Relaxed point defects in ZnTiNb2O8 (C2/c)

Each is one defect in a periodic cell, named by the atoms that it adds and removes. Nearby atoms may have rearranged, and its site needn't be the most stable one. Unless it was free, the lattice is the bulk crystal's, which may come from another functional.

O in place of one Ti atom (Nb16O65Ti7Zn8, charge +2, atomic moments summing to 1.8 μB), loosely relaxed in r2SCAN:
96
Lattice="0.0789 0 -9.9653 9.3804 0 -4.893 0 -11.3836 0" pbc="T T T"
Nb 7.179 -6.761 -13.65
Zn 9.448 -3.854 -13.616
O 8.584 -10.746 -12.937
O 8.117 -5.079 -12.752
O 8.301 -7.861 -12.718
O 8.382 -2.139 -12.729
O 5.843 -3.539 -12.062
O 6.246 -0.527 -12.11
O 5.97 -6.346 -11.999
O 5.859 -9.119 -11.95
Ti 4.755 -7.482 -11.169
Nb 7.134 -4.63 -11.167
Zn 4.753 -1.848 -11.166
Zn 9.409 -7.589 -11.14
Ti 9.371 -1.863 -11.092
Nb 6.955 -10.324 -11.044
O 3.653 -9.115 -10.389
O 3.551 -6.341 -10.338
O 8.133 -6.3 -10.264
O 3.676 -3.533 -10.27
O 8.335 -3.429 -10.337
O 8.174 -0.671 -10.301
O 8.358 -9.292 -10.231
O 3.277 -0.533 -10.227
O 1.228 -7.863 -9.623
O 5.838 -7.84 -9.578
O 1.403 -5.076 -9.582
O 1.14 -2.138 -9.607
O 5.977 -10.765 -9.535
O 5.992 -5.032 -9.504
O 5.804 -2.226 -9.499
O 0.94 -10.748 -9.38
O 0.079 -10.016 -8.708
Zn 4.64 -9.495 -8.656
Nb 2.334 -6.764 -8.689
Ti 4.761 -3.898 -8.679
Nb 7.123 -6.769 -8.649
Zn 9.405 -3.887 -8.631
Nb 2.419 -1.154 -8.574
Nb 7.024 -1.109 -8.612
O 3.276 -10.772 -7.865
O 3.671 -2.293 -7.862
O 8.158 -10.73 -7.839
O 8.353 -7.959 -7.842
O 3.665 -7.832 -7.785
O 8.08 -5.112 -7.768
O 3.523 -5 -7.838
O 8.33 -2.168 -7.751
O 1.358 -6.24 -7.091
O 5.817 -3.548 -7.1
O 6.018 -0.599 -7.062
O 5.764 -9.144 -6.995
O 5.964 -6.391 -7.017
O 1.163 -3.386 -7.031
O 1.248 -0.659 -7.005
O 1.229 -9.05 -6.926
Nb 2.407 -10.267 -6.183
Nb 7.024 -10.273 -6.202
Ti 4.715 -7.517 -6.186
Nb 2.323 -4.622 -6.215
Nb 7.117 -4.623 -6.155
Zn 4.723 -1.89 -6.182
O 3.672 -9.14 -5.377
O 8.2 -9.02 -5.428
O 3.473 -6.386 -5.353
O 8.197 -0.655 -5.361
O 8.081 -6.241 -5.278
O 3.628 -3.551 -5.271
O 8.278 -3.387 -5.342
O 3.428 -0.604 -5.305
O 5.766 -7.829 -4.582
O 1.358 -5.105 -4.601
O 1.109 -2.17 -4.62
O 6.173 -10.753 -4.512
O 1.286 -10.729 -4.525
O 1.085 -7.954 -4.518
O 5.918 -5.001 -4.532
O 5.78 -2.288 -4.503
Nb 2.417 -1.108 -3.764
Nb 7.028 -1.15 -3.791
Ti 0.032 -9.579 -3.739
Zn 4.792 -9.489 -3.719
Nb 2.311 -6.761 -3.72
Ti 4.681 -3.894 -3.689
O 3.451 -5.025 -2.864
O 3.644 -2.222 -2.877
O 3.462 -10.761 -2.835
O 3.598 -7.836 -2.797
O 1.067 -9.302 -2.122
O 1.301 -6.296 -2.104
O 1.267 -0.673 -2.067
O 1.103 -3.431 -2.033
Nb 2.485 -10.33 -1.324
Ti 0.069 -1.862 -1.278
Zn 0.034 -7.589 -1.228
Nb 2.307 -4.628 -1.205

O in place of one Ti atom (Nb16O65Ti7Zn8, charge -2), loosely relaxed in r2SCAN:
96
Lattice="0.0789 0 -9.9653 9.3804 0 -4.893 0 -11.3836 0" pbc="T T T"
Zn 9.438 -3.829 -13.603
O 9.388 -9.903 -12.963
O 8.078 -5.039 -12.75
O 8.227 -7.759 -12.699
O 8.37 -2.146 -12.736
O 8.426 -10.856 -12.461
O 5.815 -3.526 -12.066
O 5.849 -9.109 -11.964
O 5.925 -6.324 -11.992
O 6.176 -0.562 -12.041
Nb 2.477 -10.305 -11.153
Ti 4.748 -7.501 -11.174
Zn 4.849 -1.872 -11.21
Nb 7.006 -10.263 -11.067
Zn 9.391 -7.534 -11.147
Nb 7.132 -4.601 -11.137
Ti 9.404 -1.767 -11.139
O 3.717 -9.121 -10.384
O 3.536 -6.356 -10.357
O 3.559 -0.646 -10.376
O 8.086 -6.236 -10.251
O 3.672 -3.57 -10.305
O 8.336 -3.409 -10.348
O 8.303 -9.211 -10.18
O 8.193 -0.691 -10.219
O 1.476 -10.868 -9.688
O 1.259 -7.91 -9.569
O 5.826 -7.818 -9.571
O 1.375 -5.085 -9.595
O 1.159 -2.207 -9.638
O 6.037 -10.802 -9.505
O 5.95 -4.991 -9.494
O 5.858 -2.283 -9.468
Nb 2.455 -1.047 -8.831
Zn 4.723 -9.499 -8.653
Nb 2.342 -6.776 -8.713
Ti 4.709 -3.836 -8.68
Nb 7.118 -6.742 -8.645
Nb 6.99 -1.073 -8.597
O 8.353 -7.902 -7.888
O 3.667 -2.242 -7.942
O 3.415 -10.788 -7.831
O 8.181 -10.693 -7.791
O 3.626 -7.867 -7.77
O 8.074 -5.071 -7.769
O 3.505 -4.99 -7.846
O 8.33 -2.152 -7.719
O 1.356 -6.286 -7.091
O 5.789 -3.559 -7.069
O 1.343 -0.75 -7.081
O 0.893 -9.424 -7.038
O 5.773 -9.131 -6.962
O 5.94 -6.377 -7.005
O 1.121 -3.443 -7
O 6.021 -0.622 -7.032
Nb 2.47 -10.433 -6.214
Ti 4.725 -7.55 -6.19
Nb 2.311 -4.64 -6.225
Nb 7.109 -4.615 -6.157
Zn 4.687 -1.891 -6.218
Nb 7.084 -10.237 -6.119
Ti 9.383 -1.832 -6.143
O 3.569 -9.156 -5.417
O 8.209 -9.054 -5.404
O 3.473 -6.396 -5.357
O 8.061 -6.23 -5.278
O 3.625 -3.555 -5.307
O 8.273 -3.388 -5.344
O 3.398 -0.599 -5.336
O 8.201 -0.637 -5.298
O 1.232 -10.727 -4.571
O 1.115 -7.963 -4.587
O 5.717 -7.854 -4.575
O 1.341 -5.106 -4.603
O 1.112 -2.121 -4.645
O 6.11 -10.765 -4.476
O 5.898 -4.98 -4.539
O 5.776 -2.245 -4.483
Zn 0.03 -3.814 -3.764
Ti 0.052 -9.561 -3.724
Zn 4.685 -9.549 -3.696
Nb 2.293 -6.782 -3.734
Nb 7.044 -6.739 -3.681
Ti 4.663 -3.877 -3.696
Nb 2.404 -1.069 -3.679
Nb 6.987 -1.074 -3.721
O 3.375 -10.832 -2.871
O 3.447 -5.019 -2.887
O 3.608 -2.281 -2.928
O 3.594 -7.839 -2.807
O 1.118 -9.239 -2.183
O 1.321 -6.291 -2.124
O 1.089 -3.435 -2.05
O 1.228 -0.703 -2.101
Zn 0.014 -7.582 -1.171
Nb 2.272 -4.637 -1.226

O in place of one Ti atom (Nb16O65Ti7Zn8, charge -4), loosely relaxed in r2SCAN:
96
Lattice="0.0789 0 -9.9653 9.3804 0 -4.893 0 -11.3836 0" pbc="T T T"
O 8.063 -9.731 -12.947
O 8.081 -4.959 -12.766
O 8.453 -11.118 -12.734
O 8.354 -7.558 -12.728
O 8.383 -2.183 -12.716
O 5.816 -3.533 -12.062
O 6.103 -0.623 -12.098
O 5.949 -6.329 -11.983
O 5.788 -9.146 -11.865
Nb 7.215 -10.386 -11.275
Ti 4.812 -7.585 -11.185
Zn 4.794 -1.855 -11.205
Nb 2.412 -10.3 -11.084
Nb 7.15 -4.608 -11.138
O 3.55 -6.376 -10.357
O 3.663 -9.116 -10.334
O 8.103 -6.24 -10.261
O 3.678 -3.568 -10.315
O 8.353 -3.423 -10.332
O 8.222 -0.69 -10.306
O 3.511 -0.627 -10.337
O 8.376 -9.278 -10.22
O 1.402 -10.814 -9.594
O 6.111 -10.787 -9.57
O 1.257 -7.89 -9.588
O 1.399 -5.09 -9.582
O 1.143 -2.166 -9.622
O 5.838 -7.806 -9.548
O 5.958 -4.982 -9.492
O 5.846 -2.268 -9.49
Nb 2.429 -1.005 -8.772
Zn 4.79 -9.578 -8.696
Nb 2.39 -6.815 -8.723
Zn 0.098 -3.804 -8.737
Ti 4.71 -3.827 -8.695
Nb 6.956 -0.997 -8.665
Nb 7.122 -6.73 -8.648
O 3.647 -2.256 -7.95
O 8.357 -7.901 -7.914
O 3.534 -4.995 -7.859
O 3.451 -10.812 -7.827
O 8.2 -10.7 -7.807
O 3.7 -7.858 -7.771
O 8.085 -5.053 -7.777
O 8.331 -2.11 -7.766
O 1.401 -6.259 -7.105
O 5.785 -3.554 -7.088
O 6.012 -0.628 -7.077
O 5.799 -9.162 -6.981
O 1.271 -9.098 -6.958
O 5.97 -6.39 -6.989
O 1.151 -3.43 -7.004
O 1.362 -0.716 -7.004
Nb 2.415 -10.277 -6.262
Zn 0.094 -7.61 -6.268
Ti 4.748 -7.614 -6.168
Nb 2.328 -4.664 -6.236
Nb 7.101 -4.606 -6.175
Zn 4.683 -1.876 -6.24
Ti 0.107 -1.823 -6.201
Nb 7.092 -10.276 -6.112
O 8.219 -9.05 -5.494
O 3.682 -9.167 -5.35
O 3.5 -6.406 -5.364
O 8.264 -3.391 -5.352
O 8.162 -0.686 -5.355
O 8.081 -6.202 -5.299
O 3.632 -3.586 -5.311
O 3.46 -0.632 -5.286
O 1.272 -10.697 -4.569
O 5.785 -7.868 -4.56
O 1.359 -5.095 -4.608
O 1.12 -2.116 -4.609
O 6.095 -10.845 -4.512
O 1.111 -7.924 -4.504
O 5.904 -4.987 -4.539
O 5.752 -2.311 -4.529
Ti 0.049 -9.559 -3.733
Zn 4.754 -9.6 -3.65
Nb 2.341 -6.769 -3.728
Nb 7.058 -6.681 -3.697
Ti 4.673 -3.855 -3.698
Zn 0.052 -3.798 -3.746
Nb 7.004 -1.164 -3.732
Nb 2.487 -0.997 -3.713
O 3.46 -5.018 -2.886
O 3.596 -2.291 -2.92
O 3.371 -10.814 -2.806
O 3.609 -7.831 -2.796
O 1.113 -9.242 -2.163
O 1.328 -6.285 -2.122
O 1.232 -0.686 -2.078
O 1.088 -3.456 -2.019
Ti 0.01 -1.826 -1.31
Zn 0.02 -7.566 -1.188
Nb 2.289 -4.668 -1.217

O in place of one Ti atom (Nb16O65Ti7Zn8, charge -6), loosely relaxed in r2SCAN:
96
Lattice="0.0789 0 -9.9653 9.3804 0 -4.893 0 -11.3836 0" pbc="T T T"
Nb 7.143 -0.822 -13.462
O 9.282 -9.863 -13.313
O 8.261 -10.628 -12.832
O 8.111 -5.021 -12.756
O 8.229 -7.746 -12.709
O 8.401 -2.139 -12.716
O 5.809 -9.168 -11.97
O 5.951 -6.367 -11.98
O 5.808 -3.609 -12.011
O 5.881 -0.73 -11.923
Nb 6.99 -10.524 -11.305
Nb 2.418 -10.317 -11.165
Zn 9.397 -7.651 -11.169
Ti 4.773 -7.575 -11.179
Nb 7.158 -4.657 -11.13
Zn 4.703 -2.018 -11.138
O 3.704 -9.149 -10.385
O 3.559 -6.398 -10.359
O 8.363 -9.321 -10.255
O 8.104 -6.275 -10.254
O 3.681 -3.599 -10.268
O 8.339 -3.442 -10.347
O 3.538 -0.675 -10.326
O 8.197 -0.71 -10.293
O 1.483 -10.874 -9.672
O 1.265 -7.897 -9.596
O 5.845 -7.832 -9.576
O 1.419 -5.088 -9.597
O 1.157 -2.173 -9.611
O 6.061 -10.824 -9.456
O 5.961 -5.012 -9.469
O 5.863 -2.328 -9.424
Nb 2.464 -1.02 -8.782
Zn 4.737 -9.565 -8.692
Ti 9.349 -9.539 -8.73
Nb 2.331 -6.768 -8.71
Zn 0.096 -3.798 -8.737
Nb 6.949 -1.003 -8.653
Nb 7.093 -6.748 -8.637
Ti 4.726 -3.834 -8.639
Zn 9.401 -3.756 -8.632
O 8.337 -7.91 -7.908
O 3.672 -2.26 -7.905
O 3.43 -10.808 -7.82
O 8.195 -10.698 -7.806
O 3.716 -7.797 -7.822
O 8.09 -5.071 -7.779
O 3.524 -4.998 -7.836
O 8.334 -2.118 -7.745
O 1.336 -6.223 -7.113
O 1.281 -0.647 -7.053
O 5.776 -9.153 -7.001
O 5.977 -6.395 -6.983
O 5.798 -3.58 -7.039
O 1.154 -3.413 -7.013
O 6.024 -0.652 -7.038
O 1.437 -8.916 -6.84
Ti 0.066 -1.802 -6.254
Nb 2.39 -10.29 -6.245
Ti 4.719 -7.634 -6.196
Nb 2.319 -4.643 -6.215
Zn 4.747 -1.868 -6.156
Ti 9.349 -1.788 -6.151
Nb 7.081 -10.288 -6.13
Nb 7.137 -4.63 -6.147
O 8.108 -8.985 -5.49
O 3.701 -9.167 -5.374
O 3.462 -6.406 -5.393
O 8.295 -3.403 -5.353
O 8.191 -0.628 -5.359
O 8.116 -6.225 -5.283
O 3.642 -3.589 -5.323
O 3.436 -0.648 -5.297
O 6.009 -10.775 -4.558
O 1.267 -10.707 -4.584
O 5.739 -7.815 -4.573
O 1.337 -5.07 -4.603
O 1.1 -2.133 -4.64
O 1.089 -7.887 -4.457
O 5.94 -4.991 -4.534
O 5.755 -2.245 -4.393
Zn 4.673 -9.57 -3.679
Nb 2.347 -6.732 -3.726
Nb 7.061 -6.726 -3.702
Ti 4.804 -3.699 -3.747
Nb 2.446 -1.041 -3.727
O 3.455 -5.016 -2.889
O 3.517 -2.341 -2.904
O 3.375 -10.845 -2.849
O 3.595 -7.845 -2.809
O 1.084 -9.26 -2.163
O 1.322 -6.288 -2.108
O 1.24 -0.7 -2.098
O 1.084 -3.457 -2.019
Nb 2.315 -4.656 -1.288
Zn 0.04 -7.624 -1.213

O in place of one Ti atom (Nb16O65Ti7Zn8, charge +1, atomic moments summing to 0.9 μB), loosely relaxed in r2SCAN:
96
Lattice="0.0789 0 -9.9653 9.3804 0 -4.893 0 -11.3836 0" pbc="T T T"
Nb 7.188 -6.774 -13.64
Zn 9.446 -3.858 -13.617
O 8.58 -10.743 -12.946
O 8.114 -5.077 -12.751
O 8.273 -7.89 -12.736
O 8.384 -2.134 -12.733
O 5.841 -3.532 -12.062
O 6.245 -0.535 -12.106
O 5.967 -6.343 -11.993
O 5.859 -9.124 -11.948
Zn 9.41 -7.579 -11.16
Ti 4.758 -7.48 -11.167
Nb 7.135 -4.629 -11.167
Zn 4.754 -1.847 -11.166
Ti 9.369 -1.868 -11.095
Nb 6.964 -10.326 -11.05
O 3.66 -9.123 -10.386
O 3.552 -6.341 -10.343
O 8.118 -6.29 -10.26
O 3.677 -3.53 -10.272
O 8.335 -3.428 -10.336
O 8.18 -0.672 -10.304
O 8.368 -9.296 -10.24
O 3.275 -0.538 -10.229
O 1.246 -7.886 -9.6
O 5.838 -7.84 -9.576
O 1.402 -5.077 -9.583
O 1.135 -2.134 -9.604
O 5.982 -10.763 -9.541
O 5.986 -5.021 -9.502
O 5.805 -2.22 -9.496
O 0.935 -10.745 -9.384
O 0.07 -10.017 -8.72
Zn 4.646 -9.492 -8.65
Nb 2.333 -6.772 -8.694
Nb 7.13 -6.764 -8.653
Ti 4.76 -3.893 -8.678
Zn 9.406 -3.889 -8.631
Nb 2.415 -1.148 -8.574
Nb 7.023 -1.1 -8.606
O 3.279 -10.773 -7.863
O 8.356 -7.954 -7.863
O 3.664 -2.288 -7.866
O 8.156 -10.724 -7.843
O 3.672 -7.833 -7.784
O 8.08 -5.105 -7.762
O 3.531 -4.991 -7.835
O 8.332 -2.164 -7.754
O 1.35 -6.24 -7.094
O 5.819 -3.549 -7.094
O 6.012 -0.605 -7.069
O 5.771 -9.142 -6.997
O 5.968 -6.386 -7.013
O 1.161 -3.386 -7.033
O 1.249 -0.659 -7
O 1.225 -9.056 -6.93
Nb 2.403 -10.264 -6.181
Nb 7.037 -10.263 -6.192
Ti 4.719 -7.519 -6.186
Nb 2.316 -4.629 -6.225
Zn 4.723 -1.894 -6.182
Nb 7.122 -4.632 -6.144
O 3.667 -9.141 -5.373
O 8.215 -9.049 -5.436
O 3.474 -6.382 -5.357
O 8.191 -0.656 -5.367
O 8.092 -6.241 -5.276
O 3.62 -3.549 -5.274
O 8.275 -3.385 -5.341
O 3.428 -0.61 -5.299
O 5.767 -7.834 -4.587
O 1.358 -5.103 -4.607
O 1.105 -2.168 -4.617
O 6.16 -10.769 -4.511
O 1.287 -10.726 -4.524
O 1.088 -7.955 -4.499
O 5.907 -4.993 -4.535
O 5.778 -2.288 -4.499
Nb 2.412 -1.102 -3.764
Nb 7.025 -1.143 -3.793
Ti 0.033 -9.572 -3.736
Zn 4.792 -9.491 -3.719
Nb 2.311 -6.762 -3.719
Ti 4.681 -3.893 -3.69
O 3.452 -5.017 -2.865
O 3.638 -2.218 -2.875
O 3.462 -10.764 -2.828
O 3.604 -7.838 -2.794
O 1.074 -9.3 -2.122
O 1.321 -6.291 -2.109
O 1.26 -0.674 -2.064
O 1.103 -3.43 -2.034
Nb 2.481 -10.331 -1.321
Ti 0.067 -1.867 -1.276
Zn 0.033 -7.578 -1.211
Nb 2.303 -4.629 -1.201

O in place of one Ti atom (Nb16O65Ti7Zn8, charge -1, atomic moments summing to 0.9 μB), loosely relaxed in r2SCAN:
96
Lattice="0.0789 0 -9.9653 9.3804 0 -4.893 0 -11.3836 0" pbc="T T T"
Nb 7.134 -6.752 -13.636
Zn 9.434 -3.84 -13.597
O 8.258 -7.783 -12.704
O 8.08 -5.042 -12.739
O 8.383 -2.08 -12.741
O 8.5 -10.685 -12.601
O 5.82 -3.514 -12.072
O 6.216 -0.535 -12.069
O 5.935 -6.328 -11.989
O 5.864 -9.123 -11.945
Ti 4.748 -7.5 -11.173
Zn 4.853 -1.859 -11.207
Nb 2.456 -10.291 -11.141
Zn 9.356 -7.465 -11.111
Nb 7.119 -4.593 -11.133
Ti 9.417 -1.801 -11.119
Nb 6.98 -10.299 -11.026
O 3.711 -9.123 -10.382
O 3.536 -6.357 -10.356
O 3.541 -0.638 -10.369
O 3.667 -3.566 -10.308
O 8.335 -3.405 -10.343
O 8.188 -0.673 -10.265
O 8.321 -9.222 -10.219
O 8.072 -6.219 -10.231
O 1.445 -10.86 -9.665
O 1.265 -7.918 -9.579
O 5.824 -7.819 -9.571
O 1.373 -5.092 -9.595
O 1.155 -2.216 -9.636
O 6.016 -10.773 -9.489
O 5.941 -4.989 -9.494
O 5.854 -2.264 -9.474
Nb 2.448 -1.051 -8.829
Nb 2.337 -6.778 -8.714
Ti 4.699 -3.839 -8.686
Zn 4.701 -9.471 -8.631
Nb 7.1 -6.743 -8.63
Zn 9.398 -3.852 -8.647
Nb 7.009 -1.082 -8.59
O 0.083 -9.807 -8.111
O 8.347 -7.915 -7.901
O 3.651 -2.241 -7.939
O 3.401 -10.783 -7.827
O 8.18 -10.696 -7.815
O 3.628 -7.856 -7.761
O 8.065 -5.082 -7.752
O 3.501 -4.989 -7.845
O 8.332 -2.167 -7.727
O 0.907 -9.39 -7.104
O 1.351 -6.289 -7.091
O 5.789 -3.564 -7.076
O 1.32 -0.73 -7.072
O 5.779 -9.122 -6.959
O 5.935 -6.374 -6.994
O 1.115 -3.443 -6.999
O 6.023 -0.636 -7.045
Nb 2.526 -10.504 -6.159
Ti 4.72 -7.547 -6.178
Nb 2.308 -4.649 -6.223
Zn 4.69 -1.929 -6.238
Nb 7.091 -10.233 -6.135
Zn 9.384 -7.579 -6.071
Nb 7.096 -4.622 -6.146
Ti 9.381 -1.865 -6.133
O 3.581 -9.17 -5.413
O 8.22 -9.07 -5.396
O 3.47 -6.4 -5.352
O 8.061 -6.236 -5.269
O 3.617 -3.566 -5.299
O 8.264 -3.389 -5.332
O 3.428 -0.618 -5.312
O 8.196 -0.646 -5.323
O 1.231 -10.733 -4.58
O 1.113 -7.968 -4.608
O 5.73 -7.859 -4.565
O 1.335 -5.12 -4.603
O 1.123 -2.123 -4.628
O 6.109 -10.774 -4.495
O 5.897 -4.998 -4.527
O 5.763 -2.268 -4.502
Nb 6.975 -1.093 -3.775
Ti 0.049 -9.552 -3.743
Zn 4.708 -9.553 -3.674
Nb 2.29 -6.794 -3.729
Ti 4.659 -3.895 -3.696
Nb 2.39 -1.08 -3.629
O 3.362 -10.827 -2.857
O 3.444 -5.03 -2.884
O 3.615 -2.281 -2.912
O 3.6 -7.849 -2.807
O 1.111 -9.238 -2.192
O 1.317 -6.298 -2.126
O 1.087 -3.441 -2.052
O 1.217 -0.704 -2.081
Nb 2.273 -4.644 -1.223

O in place of one Ti atom (Nb16O65Ti7Zn8, charge -3, atomic moments summing to 0.9 μB), loosely relaxed in r2SCAN:
96
Lattice="0.0789 0 -9.9653 9.3804 0 -4.893 0 -11.3836 0" pbc="T T T"
O 8.037 -9.774 -13.049
O 8.359 -7.635 -12.752
O 8.095 -4.984 -12.757
O 8.496 -10.976 -12.669
O 8.392 -2.135 -12.722
O 5.829 -3.536 -12.07
O 6.146 -0.613 -12.106
O 5.955 -6.341 -11.986
O 5.779 -9.163 -11.884
Nb 7.098 -10.372 -11.164
Ti 4.788 -7.558 -11.178
Zn 4.802 -1.853 -11.206
Nb 2.414 -10.3 -11.086
Nb 7.15 -4.611 -11.134
O 3.549 -6.376 -10.353
O 8.368 -9.287 -10.262
O 3.671 -9.119 -10.339
O 8.102 -6.246 -10.263
O 3.684 -3.571 -10.316
O 8.354 -3.424 -10.332
O 8.207 -0.701 -10.286
O 3.513 -0.624 -10.336
O 1.398 -10.815 -9.601
O 6.085 -10.792 -9.565
O 1.26 -7.899 -9.59
O 5.839 -7.818 -9.561
O 1.399 -5.091 -9.579
O 1.153 -2.169 -9.615
O 5.959 -4.988 -9.497
O 5.85 -2.266 -9.494
Nb 2.444 -0.992 -8.762
Zn 4.762 -9.558 -8.671
Nb 2.373 -6.813 -8.715
Zn 0.096 -3.806 -8.718
Ti 4.71 -3.832 -8.693
Nb 7.115 -6.733 -8.648
Nb 7.004 -1.068 -8.63
O 3.644 -2.259 -7.952
O 8.352 -7.913 -7.933
O 3.534 -4.995 -7.855
O 3.439 -10.81 -7.822
O 8.188 -10.706 -7.83
O 3.697 -7.851 -7.77
O 8.088 -5.06 -7.775
O 8.336 -2.143 -7.741
O 1.391 -6.25 -7.102
O 5.794 -3.551 -7.09
O 6.021 -0.632 -7.08
O 5.796 -9.152 -6.983
O 1.248 -9.093 -6.979
O 5.97 -6.388 -6.989
O 1.15 -3.422 -6.998
O 1.329 -0.694 -7.01
Nb 2.391 -10.262 -6.26
Zn 0.085 -7.572 -6.265
Zn 4.677 -1.877 -6.251
Ti 4.743 -7.599 -6.168
Nb 2.335 -4.653 -6.235
Nb 7.11 -4.605 -6.172
Ti 0.101 -1.828 -6.186
Nb 7.092 -10.268 -6.14
O 8.23 -9.057 -5.514
O 3.671 -9.155 -5.361
O 3.5 -6.399 -5.361
O 8.086 -6.208 -5.298
O 3.64 -3.576 -5.307
O 8.266 -3.389 -5.337
O 8.179 -0.669 -5.338
O 3.46 -0.628 -5.292
O 1.268 -10.695 -4.571
O 5.801 -7.864 -4.558
O 1.367 -5.097 -4.609
O 1.122 -2.119 -4.603
O 6.117 -10.821 -4.503
O 1.105 -7.929 -4.512
O 5.911 -4.991 -4.538
O 5.769 -2.312 -4.534
Nb 6.996 -1.173 -3.769
Ti 0.057 -9.555 -3.737
Zn 4.721 -9.597 -3.67
Nb 2.336 -6.773 -3.732
Nb 7.072 -6.689 -3.694
Ti 4.669 -3.877 -3.691
Zn 0.061 -3.815 -3.746
Nb 2.497 -1.007 -3.719
O 3.463 -5.027 -2.881
O 3.616 -2.289 -2.919
O 3.368 -10.818 -2.808
O 3.61 -7.837 -2.797
O 1.108 -9.248 -2.176
O 1.332 -6.286 -2.124
O 1.232 -0.692 -2.081
O 1.092 -3.451 -2.019
Ti 0.051 -1.83 -1.269
Zn 0.026 -7.565 -1.198
Nb 2.287 -4.663 -1.211

O in place of one Nb atom (Nb15O65Ti8Zn8, charge -1), loosely relaxed in r2SCAN:
96
Lattice="0.0789 0 -9.9653 9.3804 0 -4.893 0 -11.3836 0" pbc="T T T"
Nb 7.128 -6.783 -13.64
Zn 9.362 -3.794 -13.58
Ti 9.41 -9.581 -13.516
O 8.245 -10.741 -12.767
O 8.344 -7.989 -12.831
O 8.136 -5.124 -12.728
O 8.373 -2.152 -12.718
O 5.843 -3.578 -12.053
O 6.107 -0.607 -12.058
O 5.862 -9.15 -11.967
O 6.01 -6.378 -12.013
Nb 2.474 -10.304 -11.19
Ti 4.692 -7.471 -11.158
Zn 4.762 -1.852 -11.164
Nb 6.987 -10.358 -11.135
Zn 9.308 -7.652 -11.071
Nb 7.163 -4.638 -11.135
Nb 2.344 -4.718 -11.021
O 3.585 -6.258 -10.548
O 3.656 -9.089 -10.423
O 8.098 -6.296 -10.254
O 3.681 -3.502 -10.272
O 8.367 -3.45 -10.329
O 8.203 -0.703 -10.286
O 3.436 -0.563 -10.295
O 8.335 -9.295 -10.228
O 5.802 -7.823 -9.564
O 1.247 -4.928 -9.616
O 1.144 -2.08 -9.607
O 6.031 -10.784 -9.527
O 1.329 -10.607 -9.514
O 5.984 -5.013 -9.502
O 5.846 -2.24 -9.47
O 1.34 -7.769 -9.162
Zn 4.713 -9.49 -8.688
Ti 4.725 -3.858 -8.704
Nb 2.462 -1.055 -8.687
Nb 7.081 -6.757 -8.642
Nb 7.039 -1.074 -8.636
O 2.001 -6.948 -8.418
O 8.295 -7.965 -7.878
O 3.664 -2.235 -7.88
O 3.438 -10.812 -7.788
O 8.211 -10.701 -7.803
O 8.091 -5.105 -7.761
O 3.58 -4.962 -7.83
O 8.345 -2.141 -7.766
O 3.687 -8.029 -7.738
O 1.338 -6.505 -7.304
O 1.106 -9.278 -7.06
O 5.828 -3.515 -7.085
O 5.854 -9.144 -6.964
O 5.948 -6.365 -7.014
O 1.154 -3.464 -7.018
O 1.288 -0.695 -7.043
O 6.082 -0.559 -7.033
Ti 4.656 -7.549 -6.267
Nb 2.456 -4.594 -6.281
Nb 2.482 -10.309 -6.19
Zn 9.316 -7.503 -6.197
Nb 7.094 -4.614 -6.172
Ti 0.061 -1.847 -6.208
Zn 4.746 -1.82 -6.189
Nb 7.085 -10.29 -6.148
O 3.431 -6.397 -5.467
O 8.264 -3.391 -5.364
O 3.653 -9.142 -5.332
O 8.08 -6.269 -5.258
O 3.631 -3.502 -5.318
O 8.195 -0.673 -5.328
O 3.407 -0.578 -5.303
O 8.415 -9.172 -5.236
O 1.333 -5.169 -4.759
O 6.092 -10.768 -4.555
O 1.275 -10.696 -4.553
O 5.795 -7.84 -4.601
O 1.132 -2.136 -4.63
O 1.107 -7.955 -4.536
O 5.925 -5.011 -4.533
O 5.799 -2.249 -4.494
Ti 0.047 -9.548 -3.746
Zn 4.726 -9.52 -3.68
Nb 2.293 -6.73 -3.734
Zn 0.116 -3.916 -3.748
Ti 4.683 -3.879 -3.657
Nb 2.422 -1.069 -3.695
Nb 7.026 -1.086 -3.727
O 3.421 -4.988 -3.012
O 3.616 -7.8 -2.858
O 3.65 -2.238 -2.918
O 3.382 -10.785 -2.825
O 1.086 -9.199 -2.107
O 1.292 -6.295 -2.131
O 1.248 -0.666 -2.073
O 1.125 -3.429 -2.048
Ti 0.076 -1.918 -1.293
